Relaxed point defects in Ag2GeMgTe4 (I-4)

Each is one defect in a periodic cell, named by the atoms that it adds and removes. Nearby atoms may have rearranged, and its site needn't be the most stable one. Unless it was free, the lattice is the bulk crystal's, which may come from another functional.

Mg in place of one Te atom (Ag12Ge6Mg7Te23, charge +3, atomic moments summing to 0.7 μB), relaxed in r2SCAN:
48
Lattice="3.2039 -9.6118 -6.2249 3.2039 9.6118 -6.2249 9.6118 -3.2039 6.2249" pbc="T T T"
Ag 6.412 -3.249 -9.402
Ag 5.942 3.548 -8.781
Mg 10.606 -1.198 -7.992
Te 7.833 -1.551 -7.81
Te 4.839 1.349 -7.779
Te 4.892 -4.816 -7.73
Ag 9.435 -3.299 -6.333
Ag 3.237 -3.107 -6.277
Ge 6.227 -6.464 -6.18
Ge 6.402 -0.041 -6.206
Ge 6.399 6.377 -6.172
Te 11.323 -1.478 -4.861
Te 8.028 1.442 -4.797
Te 4.821 4.855 -4.786
Te 14.23 -4.992 -4.677
Te 7.815 -4.933 -4.746
Te 4.853 -1.49 -4.693
Mg 6.578 3.27 -3.348
Ag 9.504 -6.381 -3.149
Mg 12.648 -3.293 -3.139
Mg 6.415 -3.161 -3.13
Ag 9.704 -0.026 -3.145
Ag 3.284 0.158 -3.129
Te 4.827 1.897 -1.639
Te 8.083 4.792 -1.561
Te 11.214 -10.946 -1.48
Te 8.14 -8.137 -1.464
Te 10.985 -4.764 -1.471
Te 1.755 -1.565 -1.47
Te 8.098 -1.604 -1.547
Te 11.141 1.709 -1.538
Te 4.771 -4.695 -1.419
Ag 12.314 6.06 -0.363
Ag 12.814 -0.098 -0.092
Ag 6.373 0.059 -0.103
Ag 6.5 -6.427 0.037
Ge 9.561 -3.13 -0.006
Mg 3.123 0.427 0.042
Ge 9.561 3.169 -0.048
Ge 9.769 -9.434 0.135
Te 7.942 -4.54 1.528
Te 11.116 -1.658 1.508
Te 4.55 -1.476 1.546
Te 7.978 1.738 1.451
Te 11.264 -7.907 1.628
Mg 9.653 0.156 3.004
Mg 9.486 -6.257 3.056
Ag 6.396 -2.968 3.237

Mg in place of one Te atom (Ag12Ge6Mg7Te23, charge -1, atomic moments summing to 0.6 μB), relaxed in r2SCAN:
48
Lattice="3.2039 -9.6118 -6.2249 3.2039 9.6118 -6.2249 9.6118 -3.2039 6.2249" pbc="T T T"
Ag 6.768 0.222 -11.842
Mg 8.833 0.353 -9.718
Ag 6.452 1.991 -9.749
Ag 6.494 -3.039 -9.386
Te 5.03 -4.917 -7.787
Te 7.993 -1.486 -7.702
Te 4.871 1.429 -7.572
Ag 9.779 -3.141 -6.249
Ag 3.289 -3.435 -6.083
Ge 6.429 -0.112 -6.127
Ag 3.208 3.252 -6.14
Mg 3.725 -6.63 -5.977
Ge 6.55 -6.618 -6.035
Te 8.057 -4.79 -4.811
Te 14.33 -4.838 -4.708
Te 8.007 1.481 -4.738
Te 4.932 4.919 -4.676
Te 4.931 -1.635 -4.606
Te 11.335 -1.528 -4.631
Ag 9.546 -6.373 -3.093
Mg 6.531 3.212 -3.139
Mg 6.49 -3.361 -3.021
Mg 12.769 -3.275 -3.006
Ag 3.306 -0.045 -3.022
Ag 9.617 -0.016 -3.046
Te 7.793 -8.12 -1.885
Te 4.518 -4.757 -1.601
Te 8.223 4.775 -1.554
Te 4.892 1.687 -1.543
Te 11.189 1.698 -1.51
Te 11.335 -11.147 -1.417
Te 11.164 -4.887 -1.388
Te 8.127 -1.738 -1.423
Te 1.681 -1.504 -1.28
Ag 6.347 -6.398 -0.237
Ge 9.518 -9.529 -0.074
Ge 9.67 -3.275 0.038
Ge 9.653 3.209 0.008
Ge 3.265 -3.144 0.057
Ag 6.373 -0.103 0.091
Te 8.1 -4.815 1.479
Te 11.216 -1.76 1.547
Te 8.068 1.72 1.498
Te 4.535 -1.506 1.698
Te 11.289 -8.325 1.755
Ag 6.496 -3.111 3.01
Mg 9.663 0.032 3.016
Mg 9.752 -6.319 3.219

Mg in place of one Te atom (Ag12Ge6Mg7Te23, charge -3, atomic moments summing to 0.6 μB), loosely relaxed in r2SCAN:
48
Lattice="3.2039 -9.6118 -6.2249 3.2039 9.6118 -6.2249 9.6118 -3.2039 6.2249" pbc="T T T"
Mg 6.568 2.338 -9.981
Ag 6.38 -3.162 -9.432
Te 8.042 -1.523 -7.891
Te 5.014 -4.93 -7.757
Te 4.851 1.287 -7.774
Ag 5.529 4.152 -7.684
Ag 9.819 -3.145 -6.411
Ge 6.501 -0.172 -6.26
Ge 6.373 -6.668 -6.089
Ag 3.323 -3.427 -6.087
Ag 3.761 -9.124 -5.639
Te 8.171 -4.904 -5.015
Te 14.42 -4.828 -4.904
Te 5.004 5.009 -4.918
Te 7.97 1.465 -4.786
Te 4.97 -1.631 -4.659
Te 11.324 -1.564 -4.7
Mg 5.817 -9.274 -3.662
Mg 6.532 -3.556 -3.305
Mg 6.415 3.252 -3.272
Ag 9.567 -6.446 -3.178
Mg 12.717 -3.437 -3.208
Ag 9.517 -0.13 -3.098
Ag 3.26 -0.009 -3.148
Te 5.022 -5.612 -2.206
Te 7.966 -8.264 -1.83
Te 8.239 4.722 -1.694
Te 4.831 1.713 -1.648
Te 11.116 1.682 -1.646
Te 7.983 -1.855 -1.535
Te 11.155 -4.932 -1.433
Te 11.412 -11.217 -1.347
Te 1.636 -1.376 -1.34
Ge 3.549 -3.045 -0.299
Ge 9.631 -9.582 -0.099
Ag 6.607 -6.597 -0.075
Ge 9.634 -3.277 -0.054
Ag 12.8 0.06 -0.073
Ag 6.336 -0.031 -0.025
Ge 9.634 3.174 -0.041
Te 11.185 -1.711 1.423
Te 8.067 -4.742 1.475
Te 8.11 1.619 1.464
Te 4.604 -1.439 1.666
Te 11.244 -8.191 1.821
Ag 6.533 -2.953 3.071
Mg 9.688 -0.009 3.132
Mg 9.723 -6.225 3.239

Mg in place of one Ag atom (Ag11Ge6Mg7Te24, charge +1), loosely relaxed in r2SCAN:
48
Lattice="3.2039 -9.6118 -6.2249 3.2039 9.6118 -6.2249 9.6118 -3.2039 6.2249" pbc="T T T"
Ag 6.412 -3.173 -9.343
Mg 9.62 -0.022 -9.308
Ag 6.386 3.195 -9.33
Te 4.9 -4.87 -7.747
Te 7.912 -1.529 -7.719
Te 4.898 1.519 -7.726
Ge 6.427 -6.396 -6.267
Ag 3.213 -3.198 -6.219
Ag 9.605 -3.215 -6.21
Ge 6.405 -0.002 -6.218
Ge 12.804 0.005 -6.194
Ag 3.207 3.189 -6.211
Ag 9.61 3.198 -6.229
Ge 6.421 6.386 -6.196
Te 4.888 -7.92 -4.724
Te 7.922 -4.906 -4.711
Te 14.327 -4.868 -4.722
Te 4.872 -1.504 -4.713
Te 11.267 -1.505 -4.714
Te 7.936 1.513 -4.723
Te 4.859 4.904 -4.713
Ag 9.608 -6.398 -3.114
Mg 6.398 -3.197 -3.113
Mg 12.782 -3.179 -3.084
Ag 3.204 0.018 -3.11
Ag 9.596 0.013 -3.11
Mg 6.402 3.198 -3.13
Mg 12.784 3.185 -3.147
Ag 9.605 6.393 -3.122
Te 11.127 -11.129 -1.524
Te 8.121 -8.092 -1.505
Te 4.701 -4.732 -1.509
Te 11.116 -4.74 -1.503
Te 1.687 -1.695 -1.514
Te 8.107 -1.683 -1.513
Te 4.723 1.665 -1.51
Te 11.126 1.666 -1.508
Te 8.088 4.737 -1.521
Ge 9.609 -3.209 -0.008
Ag 6.427 -0.007 0.004
Ge 9.602 3.201 -0.045
Te 11.154 -8.104 1.507
Te 8.074 -4.711 1.494
Te 4.734 -1.686 1.51
Te 11.136 -1.705 1.507
Te 8.082 1.722 1.493
Mg 9.632 0.025 3.068
Mg 9.615 -3.198 6.211

Ge in place of one Te atom (Ag12Ge7Mg6Te23, charge -2), loosely relaxed in r2SCAN:
48
Lattice="3.2039 -9.6118 -6.2249 3.2039 9.6118 -6.2249 9.6118 -3.2039 6.2249" pbc="T T T"
Ag 6.399 -3.171 -9.311
Te 7.95 -1.496 -7.75
Te 4.934 -4.896 -7.713
Te 4.894 1.544 -7.741
Ag 3.219 -3.253 -6.197
Ag 9.628 -3.186 -6.226
Ge 6.417 0.003 -6.248
Ag 3.231 3.22 -6.182
Ge 6.247 -6.572 -6.068
Ag 3.326 -9.432 -6.017
Te 7.94 -4.911 -4.815
Te 14.369 -4.847 -4.73
Te 4.901 -1.517 -4.716
Te 11.276 -1.484 -4.712
Te 7.92 1.548 -4.719
Te 4.894 4.942 -4.712
Ge 4.914 -7.97 -4.597
Ag 3.223 -6.596 -3.402
Mg 6.389 -9.62 -3.293
Mg 6.416 -3.321 -3.162
Ag 9.572 -6.377 -3.126
Mg 12.806 -3.189 -3.119
Ag 3.238 0.013 -3.104
Ag 9.59 0.031 -3.088
Mg 6.367 3.22 -3.095
Te 4.613 -4.899 -1.721
Te 8.009 -8.102 -1.618
Te 11.129 -4.739 -1.503
Te 8.058 -1.71 -1.531
Te 4.712 1.71 -1.49
Te 11.145 1.699 -1.494
Te 8.13 4.734 -1.518
Te 11.193 -11.102 -1.432
Te 1.686 -1.577 -1.42
Ag 6.351 -6.408 -0.127
Ge 3.296 -3.226 -0.058
Ge 9.573 -9.537 -0.034
Ge 9.604 -3.203 -0.017
Ag 6.367 -0.005 0.002
Ge 9.616 3.213 0.03
Te 8.064 -4.758 1.437
Te 11.122 -1.693 1.517
Te 8.068 1.686 1.511
Te 11.082 -8.051 1.563
Te 4.83 -1.76 1.558
Mg 9.627 0.041 3.145
Mg 9.631 -6.305 3.17
Ag 6.561 -3.219 3.185

Ge in place of one Te atom (Ag12Ge7Mg6Te23, charge -1, atomic moments summing to 0.5 μB), loosely relaxed in r2SCAN:
48
Lattice="3.2039 -9.6118 -6.2249 3.2039 9.6118 -6.2249 9.6118 -3.2039 6.2249" pbc="T T T"
Mg 9.452 0.074 -9.384
Ag 6.391 -3.177 -9.342
Te 4.91 -4.878 -7.736
Te 7.919 -1.529 -7.713
Te 4.899 1.522 -7.732
Ag 3.211 -3.22 -6.223
Ag 9.643 -3.217 -6.208
Ge 6.407 -0.004 -6.217
Ag 3.225 3.219 -6.192
Ag 3.381 -9.541 -6.137
Ge 6.247 -6.532 -6.132
Te 7.915 -4.92 -4.798
Te 14.38 -4.849 -4.758
Ge 4.754 -7.919 -4.742
Te 4.884 -1.514 -4.709
Te 11.286 -1.498 -4.71
Te 7.926 1.533 -4.712
Te 4.901 4.931 -4.718
Ag 3.309 -6.534 -3.194
Mg 6.434 -3.267 -3.158
Ag 9.578 -6.386 -3.147
Mg 12.817 -3.215 -3.121
Ag 3.238 0.031 -3.099
Ag 9.591 0.015 -3.094
Mg 6.383 3.217 -3.09
Te 8.08 -8.114 -1.575
Te 4.705 -4.793 -1.578
Te 11.192 -11.156 -1.465
Te 11.116 -4.743 -1.514
Te 1.715 -1.671 -1.517
Te 8.076 -1.697 -1.511
Te 4.704 1.711 -1.485
Te 11.137 1.679 -1.502
Te 8.137 4.743 -1.532
Ag 6.416 -6.435 -0.061
Ge 9.617 -9.608 -0.021
Ge 3.263 -3.199 -0.021
Ge 9.611 -3.207 -0.009
Ag 6.386 0.004 0
Ge 9.627 3.217 0.007
Te 11.166 -8.124 1.535
Te 8.072 -4.73 1.487
Te 11.135 -1.696 1.513
Te 8.081 1.7 1.496
Te 4.708 -1.628 1.562
Mg 9.628 -6.399 3.117
Ag 6.456 -3.145 3.102
Mg 9.623 0.031 3.122

Ge in place of one Ag atom (Ag11Ge7Mg6Te24, charge +3), relaxed in r2SCAN:
48
Lattice="3.2039 -9.6118 -6.2249 3.2039 9.6118 -6.2249 9.6118 -3.2039 6.2249" pbc="T T T"
Ag 6.406 -3.165 -9.321
Ge 6.407 3.195 -9.322
Mg 9.7 -0.031 -9.241
Te 4.867 -4.845 -7.765
Te 4.916 1.608 -7.766
Te 7.945 -1.538 -7.721
Ge 12.848 -0.168 -6.265
Ge 6.401 -6.282 -6.247
Ag 3.283 -3.178 -6.199
Ag 9.638 -3.238 -6.22
Ag 15.973 -3.205 -6.195
Ge 6.548 0.028 -6.194
Ag 9.633 3.151 -6.234
Ge 6.277 6.402 -6.162
Te 4.865 -1.376 -4.756
Te 4.806 -7.89 -4.652
Te 7.955 -4.9 -4.689
Te 14.344 -4.924 -4.723
Te 11.252 -1.501 -4.705
Te 7.957 1.58 -4.665
Te 4.818 4.861 -4.663
Mg 12.773 -3.254 -3.196
Mg 6.402 -3.145 -3.243
Ag 9.668 -6.394 -3.117
Ag 3.167 0.034 -3.098
Ag 9.567 -0.007 -3.088
Mg 12.769 3.241 -3.061
Ag 9.59 6.377 -3.148
Mg 6.35 3.187 -3.019
Te 11.171 -11.209 -1.582
Te 4.676 -4.793 -1.556
Te 8.231 -8.085 -1.454
Te 11.167 -4.759 -1.478
Te 8.055 -1.707 -1.525
Te 1.674 -1.642 -1.484
Te 11.095 1.667 -1.527
Te 8.103 4.727 -1.515
Te 4.619 1.655 -1.415
Ge 9.607 -3.216 -0.048
Ag 6.419 -0.003 0.011
Ag 12.784 0.044 -0.009
Ge 9.599 3.198 -0.015
Te 11.159 -1.714 1.443
Te 11.248 -8.157 1.541
Te 8.07 -4.727 1.455
Te 4.723 -1.723 1.465
Te 8.077 1.693 1.482
Mg 9.633 -0.001 3.031

Ge in place of one Ag atom (Ag11Ge7Mg6Te24, charge +2, atomic moments summing to 0.7 μB), relaxed in r2SCAN:
48
Lattice="3.2039 -9.6118 -6.2249 3.2039 9.6118 -6.2249 9.6118 -3.2039 6.2249" pbc="T T T"
Ag 6.444 -3.173 -9.353
Mg 9.593 -0.05 -9.299
Ag 6.368 3.191 -9.328
Te 4.888 -4.856 -7.77
Te 7.898 -1.541 -7.693
Te 4.899 1.525 -7.713
Ge 6.427 -6.384 -6.315
Ag 3.215 -3.189 -6.224
Ag 9.6 -3.225 -6.209
Ge 6.389 -0.005 -6.204
Ge 12.762 0.038 -6.158
Ag 3.203 3.184 -6.212
Ag 9.599 3.195 -6.221
Ge 6.463 6.351 -6.155
Te 4.842 -7.928 -4.753
Te 7.894 -4.928 -4.714
Te 14.354 -4.867 -4.723
Te 4.854 -1.506 -4.702
Te 11.245 -1.501 -4.706
Te 7.937 1.51 -4.729
Te 4.866 4.885 -4.712
Mg 12.766 3.189 -3.151
Ag 9.593 -6.381 -3.111
Mg 6.407 -3.181 -3.116
Mg 12.785 -3.144 -3.079
Ag 3.2 0.034 -3.101
Ag 9.589 0.025 -3.108
Mg 6.41 3.19 -3.125
Ag 9.639 6.373 -3.111
Te 11.098 -11.109 -1.504
Te 8.109 -8.083 -1.518
Te 4.707 -4.736 -1.521
Te 11.128 -4.746 -1.519
Te 1.736 -1.713 -1.5
Te 8.111 -1.669 -1.512
Te 4.736 1.653 -1.502
Te 11.134 1.66 -1.508
Te 8.086 4.744 -1.514
Ge 9.597 3.188 -0.07
Ge 9.623 -3.205 -0.03
Ag 6.448 -0.005 0.024
Te 11.158 -8.089 1.507
Te 8.081 -4.71 1.47
Te 4.76 -1.687 1.533
Te 11.143 -1.712 1.499
Te 8.09 1.746 1.518
Mg 9.649 0.017 3.05
Ge 9.612 -3.214 6.163

Ge in place of one Mg atom (Ag24Ge13Mg11Te48, charge +2), relaxed in r2SCAN:
96
Lattice="-9.6118 -9.6118 -6.2249 9.6118 -9.6118 -6.2249 6.4079 -6.4079 12.4499" pbc="T T T"
Te 1.698 -17.535 -10.949
Ag 0.008 -16.033 -9.365
Te 1.504 -20.703 -7.695
Te -4.858 -14.359 -7.685
Te 1.531 -14.375 -7.742
Ag 3.231 -15.987 -6.191
Ge -6.384 -12.813 -6.215
Ge 0.09 -12.809 -6.239
Ge 6.427 -12.796 -6.234
Te 4.845 -20.699 -4.717
Te 1.477 -17.64 -4.656
Te 4.913 -14.307 -4.705
Te -4.841 -11.315 -4.711
Te 1.541 -11.275 -4.721
Te 7.946 -11.292 -4.725
Te -1.522 -7.885 -4.72
Te 4.874 -7.896 -4.725
Te -1.476 -14.387 -4.64
Ag 3.193 -19.191 -3.088
Ge 0.003 -16.02 -3.114
Mg 6.447 -16.002 -3.122
Ag -3.205 -12.82 -3.088
Ag 3.167 -12.834 -3.141
Ag 9.62 -12.793 -3.104
Mg -6.39 -9.608 -3.116
Mg -0.001 -9.568 -3.108
Mg 6.37 -9.636 -3.137
Ag -3.213 -6.409 -3.093
Ag 3.222 -6.365 -3.112
Te -1.61 -17.495 -1.57
Te 1.617 -14.543 -1.572
Te 4.749 -17.556 -1.515
Te -4.737 -14.481 -1.522
Te 8.118 -14.477 -1.502
Te 4.689 -11.187 -1.514
Te -1.709 -11.097 -1.522
Te -4.742 -8.065 -1.481
Te 1.717 -8.062 -1.515
Te 8.066 -8.064 -1.527
Te -1.693 -4.726 -1.508
Ge 3.22 -22.442 -0.008
Ag 6.44 -19.25 0.007
Ag 0.042 -19.249 -0.023
Ge 3.214 -16.115 0.012
Ge 9.611 -16.025 -0.006
Ge -3.204 -15.923 0.009
Ag -0.036 -12.793 -0.03
Ag 6.392 -12.845 -0.007
Ag 12.8 -12.803 0.012
Ge -3.219 -9.586 0.013
Ge 3.194 -9.627 -0.023
Ge 9.519 -9.613 -0.017
Ag 0.012 -6.391 -0.001
Ag 6.415 -6.437 0.052
Te 4.736 -20.923 1.494
Te 1.651 -17.549 1.525
Te 8.08 -17.527 1.505
Te -1.658 -14.476 1.523
Te 4.687 -14.534 1.484
Te 11.149 -14.53 1.495
Te 1.674 -11.153 1.469
Te 8.071 -11.141 1.512
Te -1.663 -8.106 1.501
Te 4.701 -8.126 1.515
Te 1.684 -4.682 1.52
Mg 3.214 -19.256 3.122
Mg 9.633 -19.216 3.094
Ag 0.004 -16.004 3.135
Ag 6.39 -16.033 3.111
Ag 12.848 -16.027 3.084
Mg 9.62 -12.852 3.106
Mg -3.228 -12.779 3.128
Mg 3.215 -12.793 3.122
Ag 0.016 -9.627 3.09
Ag 6.435 -9.593 3.102
Mg 3.174 -6.422 3.104
Te -1.483 -17.703 4.721
Te 11.33 -17.691 4.695
Te 7.895 -14.352 4.709
Te 14.338 -14.352 4.711
Te 1.53 -14.33 4.718
Te -1.489 -11.291 4.707
Te 11.315 -11.317 4.692
Te 4.928 -11.246 4.714
Te 1.499 -7.945 4.712
Te 4.897 -17.736 4.764
Ag -3.184 -16.019 6.219
Ag 3.216 -16.002 6.231
Ag 9.642 -16.004 6.195
Ge 0.012 -12.81 6.225
Ge 6.418 -12.799 6.221
Ag 3.198 -9.604 6.221
Te 1.54 -11.311 7.728
Te 7.949 -11.272 7.709
Te 4.935 -7.912 7.676
Mg 6.419 -9.606 9.347

One Ag vacancy (Ag23Ge12Mg12Te48, charge -1), relaxed in r2SCAN:
95
Lattice="-9.6118 -9.6118 -6.2249 9.6118 -9.6118 -6.2249 6.4079 -6.4079 12.4499" pbc="T T T"
Ag 0.078 -19.102 -12.301
Te 1.584 -17.295 -10.765
Te -1.288 -17.619 -7.902
Te 1.274 -14.416 -7.897
Te -4.87 -14.319 -7.729
Ag -3.072 -16.103 -6.357
Ag 3.061 -15.927 -6.355
Ge 0.015 -12.826 -6.27
Ge -6.392 -12.804 -6.226
Ge 6.394 -12.801 -6.211
Ag -3.22 -9.599 -6.205
Ag 3.209 -9.622 -6.226
Te 4.842 -14.352 -4.77
Te 4.876 -20.736 -4.708
Te 1.515 -17.712 -4.744
Te -1.537 -14.313 -4.746
Te -4.918 -11.277 -4.69
Te 1.523 -11.319 -4.729
Te 7.906 -11.282 -4.706
Te -1.526 -7.899 -4.7
Te 4.869 -7.922 -4.725
Mg -6.505 -9.557 -3.155
Ag 3.189 -19.197 -3.119
Mg -0.009 -16.011 -3.143
Mg 6.354 -16.029 -3.113
Ag -3.208 -12.811 -3.133
Ag 3.22 -12.821 -3.13
Ag 9.597 -12.808 -3.128
Mg 0.003 -9.621 -3.12
Mg 6.448 -9.529 -3.057
Ag -3.224 -6.403 -3.091
Ag 3.227 -6.391 -3.097
Te 1.703 -20.89 -1.493
Te 4.718 -17.579 -1.453
Te -4.714 -14.494 -1.51
Te 1.692 -14.494 -1.516
Te 8.09 -14.508 -1.529
Te 11.126 -11.156 -1.495
Te -1.707 -11.131 -1.511
Te 4.728 -11.123 -1.524
Te -4.758 -8.084 -1.509
Te 1.692 -8.086 -1.51
Te -1.702 -4.713 -1.495
Ag 0.001 -19.221 0.015
Ge -3.2 -16.012 0.003
Ge 3.191 -16.026 0.006
Ge 9.594 -16.035 -0.001
Ag -0.001 -12.806 0
Ag 6.41 -12.823 -0.007
Ag 12.81 -12.833 0.011
Ge -3.235 -9.605 -0.011
Ge 3.215 -9.61 -0.008
Ge 9.585 -9.593 -0.045
Ag -0.007 -6.405 0.012
Ge 3.219 -22.392 0.052
Ag 6.31 -19.345 0.135
Te 4.764 -8.078 1.45
Te 8.088 -17.56 1.507
Te 1.686 -17.537 1.532
Te -1.685 -14.498 1.516
Te 4.717 -14.508 1.51
Te 11.116 -14.524 1.514
Te 1.684 -11.106 1.514
Te 8.086 -11.115 1.494
Te -1.708 -8.101 1.507
Te 1.693 -4.707 1.508
Te 4.801 -21.133 1.684
Mg 3.278 -19.257 3.067
Ag -0.02 -16.03 3.129
Ag 6.423 -16.028 3.103
Ag 12.808 -16.003 3.145
Mg -3.218 -12.812 3.146
Mg 3.19 -12.818 3.132
Mg 9.616 -12.797 3.119
Ag -0.032 -9.621 3.121
Ag 6.406 -9.594 3.1
Mg 3.221 -6.419 3.093
Mg 9.554 -19.304 3.169
Te 4.879 -17.671 4.735
Te 11.283 -17.724 4.701
Te 1.484 -14.337 4.738
Te 7.916 -14.333 4.723
Te 4.9 -11.279 4.718
Te 1.507 -7.93 4.701
Te 7.924 -7.927 4.721
Te -1.535 -17.66 4.784
Te 14.318 -14.341 4.757
Te -1.523 -11.285 4.751
Ge 6.41 -12.801 6.238
Ag 3.206 -9.591 6.23
Ge -0.032 -12.832 6.279
Te 1.528 -11.286 7.724
Te 4.882 -7.897 7.746
Te 7.928 -11.29 7.759
Mg 6.411 -9.578 9.373
